Relaxed surfaces of CuLi2Te3Cs3 (Cmme)

Miller indices refer to the conventional cell with roughly a = 20.3 Å, b = 6.8 Å, c = 8.1 Å. A slab's termination, or an adsorbate's site, needn't be the most stable one. Unless it was free, the lattice is the bulk crystal's, which may come from another functional.

A (001) slab (12 Cs, 4 Cu, 8 Li and 12 Te atoms), relaxed in r2SCAN+rVV10:
36
Lattice="6.7947 0 0 -3.3974 10.176 0 0 0 30.0445" pbc="T T F"
Cs 1.699 0 7.903
Cs 5.096 3.417 7.898
Cs 1.699 6.759 7.898
Te 5.096 0 9.348
Te 1.699 3.501 9.405
Te -1.699 6.675 9.405
Li -0.003 1.75 10.819
Li 3.4 1.75 10.819
Cu 0 5.088 10.811
Cu 3.397 5.088 10.811
Li 0.003 8.426 10.819
Li 3.394 8.426 10.819
Te 5.096 3.5 12.229
Te 1.699 6.676 12.229
Te 1.699 0 12.287
Cs 5.096 0 13.743
Cs 1.699 3.416 13.743
Cs -1.699 6.76 13.743
Cs 1.699 0 16.302
Cs 5.096 3.416 16.301
Cs 1.699 6.76 16.301
Te 5.096 0 17.758
Te 1.699 3.5 17.815
Te -1.699 6.676 17.815
Li 0.003 1.75 19.226
Li 3.394 1.75 19.226
Cu 0 5.088 19.234
Cu 3.397 5.088 19.234
Li -0.003 8.426 19.226
Li 3.4 8.426 19.226
Te 5.096 3.501 20.639
Te 1.699 6.675 20.639
Te 1.699 0 20.697
Cs 5.096 0 22.142
Cs 1.699 3.417 22.146
Cs -1.699 6.759 22.146

A (100) slab (12 Cs, 4 Cu, 8 Li and 12 Te atoms), relaxed in r2SCAN+rVV10:
36
Lattice="6.7947 0 0 0 8.0655 0 0 0 36.7319" pbc="T T F"
Cu 0 0 9.049
Cs 1.744 2.742 9.05
Cs 5.051 5.324 9.05
Te 5.062 1.568 9.578
Te 1.732 6.497 9.578
Li 3.397 0 11.32
Li 0 0 11.559
Te 1.729 1.431 13.092
Te 5.065 6.634 13.092
Cs 5.113 2.85 13.15
Cs 1.682 5.215 13.15
Li 0 0 14.897
Li 3.397 0 14.897
Cs 1.702 2.786 16.644
Cs 5.092 5.279 16.644
Te 5.099 1.349 16.729
Te 1.695 6.716 16.729
Cu 0 0 18.368
Cu 3.397 0 18.364
Te 1.702 1.349 20.003
Te 5.093 6.716 20.003
Cs 5.1 2.786 20.088
Cs 1.695 5.279 20.088
Li 0 0 21.835
Li 3.397 0 21.835
Te 5.127 1.431 23.64
Cs 1.716 2.85 23.581
Cs 5.079 5.215 23.581
Te 1.668 6.634 23.64
Li 3.397 0 25.173
Li 0 0 25.412
Te 1.665 1.568 27.154
Te 5.13 6.497 27.154
Cu 3.397 0 27.683
Cs 5.141 2.742 27.682
Cs 1.654 5.324 27.682

A (101) slab (18 Cs, 6 Cu, 12 Li and 18 Te atoms), relaxed in r2SCAN+rVV10:
54
Lattice="6.7947 0 0 0 21.8918 0 0 0 30.3229" pbc="T T F"
Cs 5.096 20.702 8.001
Cs 1.699 17.375 9.161
Te 1.699 20.972 9.315
Li 0.286 1.19 10.245
Li 3.111 1.19 10.245
Cs 5.096 14.247 10.506
Te 5.096 18.106 10.547
Te 1.699 3.423 10.709
Cu 0.047 20.049 11.245
Cu 3.35 20.049 11.245
Cs 5.096 4.144 11.823
Cs 1.699 11.084 11.806
Te 1.699 14.821 11.84
Te 5.096 0.239 11.86
Li 0.006 16.979 12.552
Li 3.391 16.979 12.552
Cs 5.096 8.078 13.084
Te 1.699 19.156 13.175
Te 5.096 11.636 13.257
Cs 1.699 0.866 13.46
Li 0.012 13.767 13.891
Li 3.385 13.767 13.891
Cs 1.699 4.93 14.309
Te 1.699 8.682 14.476
Te 5.096 15.961 14.604
Cs 5.096 19.647 14.564
Cu 3.402 10.673 15.161
Cu 6.79 10.673 15.161
Te 5.096 5.385 15.719
Cs 5.096 1.699 15.759
Te 1.699 12.664 15.847
Cs 1.699 16.417 16.014
Li 0.012 7.579 16.432
Li 3.385 7.579 16.432
Cs 1.699 20.481 16.862
Te 1.699 2.19 17.148
Te 5.096 9.71 17.066
Cs 5.096 13.268 17.239
Li 0.006 4.368 17.771
Li 3.391 4.368 17.771
Te 1.699 6.525 18.483
Cs 1.699 10.262 18.517
Cs 5.096 17.203 18.5
Te 5.096 21.107 18.463
Cu 0.047 1.298 19.078
Cu 3.35 1.298 19.078
Te 1.699 17.923 19.614
Te 5.096 3.24 19.775
Cs 5.096 7.099 19.816
Li 0.286 20.156 20.078
Li 3.111 20.156 20.078
Te 1.699 0.375 21.008
Cs 1.699 3.971 21.162
Cs 5.096 0.644 22.322

A (201) slab (12 Cs, 4 Cu, 8 Li and 12 Te atoms), relaxed in r2SCAN+rVV10 with the first 14 atoms held:
36
Lattice="6.7947 0 0 -3.3974 12.9847 0 0 0 29.1932" pbc="T T F"
Cs 5.096 5.612 12.421
Cs 5.096 1.443 12.578
Te 1.699 6.445 13.577
Li 0 8.653 13.583
Li 3.397 8.653 13.583
Te 1.699 10.887 13.593
Cs 1.699 2.975 14.511
Cs -1.699 11.75 14.682
Te 5.096 3.911 15.586
Cu 0 6.032 15.66
Cu 3.397 6.032 15.66
Te -1.699 8.154 15.734
Cs 5.096 0.315 16.637
Cs 1.699 9.09 16.809
Cs -1.699 11.357 7.81
Te 5.096 2.945 9.114
Te 1.699 11.592 9.062
Cu 3.827 0.783 9.679
Cu 6.365 0.783 9.679
Cs 1.699 3.98 9.712
Cs 1.699 8.066 10.111
Te 1.699 0.616 11.157
Te -1.699 9.094 11.256
Li 0.012 11.254 11.287
Li 3.386 11.254 11.287
Li -0.015 3.446 17.834
Li 3.412 3.446 17.834
Te 1.699 5.64 17.756
Te 1.699 1.139 17.947
Cs -1.699 6.555 18.997
Cs -1.699 10.5 19.125
Li 3.673 0.766 19.848
Li 6.519 0.766 19.848
Te 1.699 11.484 19.959
Te 5.096 3.068 20.12
Cs 1.699 4.046 21.211

A (201) slab (12 Cs, 4 Cu, 8 Li and 12 Te atoms), relaxed in r2SCAN+rVV10:
36
Lattice="6.7947 0 0 -3.3974 12.9847 0 0 0 29.1786" pbc="T T F"
Cs 5.096 0.541 7.979
Te 1.699 1.256 9.179
Te 1.699 5.799 9.245
Li 0.283 3.534 9.445
Li 3.114 3.534 9.445
Cs -1.699 6.777 10.062
Cs -1.699 10.812 10.095
Te 1.699 11.879 11.236
Cu 0.043 0.953 11.288
Cu 3.354 0.953 11.288
Te 5.096 3.103 11.278
Cs 1.699 8.224 12.24
Cs 1.699 4.136 12.624
Te 1.699 0.616 13.406
Te -1.699 9.075 13.434
Li 0 11.356 13.466
Li 3.397 11.356 13.466
Cs 5.096 1.489 14.582
Cs 5.096 5.566 14.597
Li 0 8.684 15.712
Li 3.398 8.684 15.712
Te 1.699 10.965 15.745
Te 1.699 6.439 15.772
Cs 1.699 2.919 16.554
Cs -1.699 11.816 16.938
Te 5.096 3.952 17.9
Cu 0.043 6.102 17.89
Cu 3.354 6.102 17.89
Te -1.699 8.161 17.943
Cs 5.096 0.278 19.116
Cs 1.699 9.228 19.084
Li 0.283 3.521 19.734
Li 3.114 3.521 19.734
Te 1.699 1.256 19.934
Te 1.699 5.799 19.999
Cs -1.699 6.514 21.2

A (001) slab (18 Cs, 6 Cu, 12 Li and 18 Te atoms), relaxed in r2SCAN+rVV10 with the first 18 atoms held:
54
Lattice="6.7947 0 0 -3.3974 10.176 0 0 0 38.11" pbc="T T F"
Cs 1.699 0 16.27
Cs 5.096 3.406 16.256
Cs 1.699 6.77 16.256
Te 5.096 0 17.659
Te 1.699 3.471 17.679
Te -1.699 6.705 17.679
Li 0 1.744 19.055
Li 3.397 1.744 19.055
Cu 0 5.088 19.055
Cu 3.397 5.088 19.055
Li 0 8.431 19.055
Li 3.397 8.431 19.055
Te 5.096 3.471 20.431
Te 1.699 6.705 20.431
Te 1.699 0 20.451
Cs 5.096 0 21.84
Cs 1.699 3.406 21.855
Cs -1.699 6.77 21.855
Cs 1.699 0 7.83
Cs 5.096 3.415 7.818
Cs 1.699 6.761 7.818
Te 5.096 0 9.264
Te 1.699 3.5 9.33
Te -1.699 6.676 9.33
Li -0.003 1.749 10.74
Li 3.4 1.749 10.74
Cu 0 5.088 10.734
Cu 3.397 5.088 10.734
Li 0.003 8.427 10.74
Li 3.395 8.427 10.74
Te 5.096 3.498 12.149
Te 1.699 6.678 12.149
Te 1.699 0 12.214
Cs 5.096 0 13.658
Cs 1.699 3.414 13.652
Cs -1.699 6.762 13.652
Cs 1.699 0 24.452
Cs 5.096 3.414 24.458
Cs 1.699 6.762 24.458
Te 5.096 0 25.896
Te 1.699 3.498 25.961
Te -1.699 6.678 25.961
Li 0.003 1.749 27.37
Li 3.395 1.749 27.37
Cu 0 5.088 27.376
Cu 3.397 5.088 27.376
Li -0.003 8.427 27.37
Li 3.4 8.427 27.37
Te 1.699 0 28.846
Te 5.096 3.5 28.78
Te 1.699 6.676 28.78
Cs 5.096 0 30.28
Cs 1.699 3.415 30.292
Cs -1.699 6.761 30.292
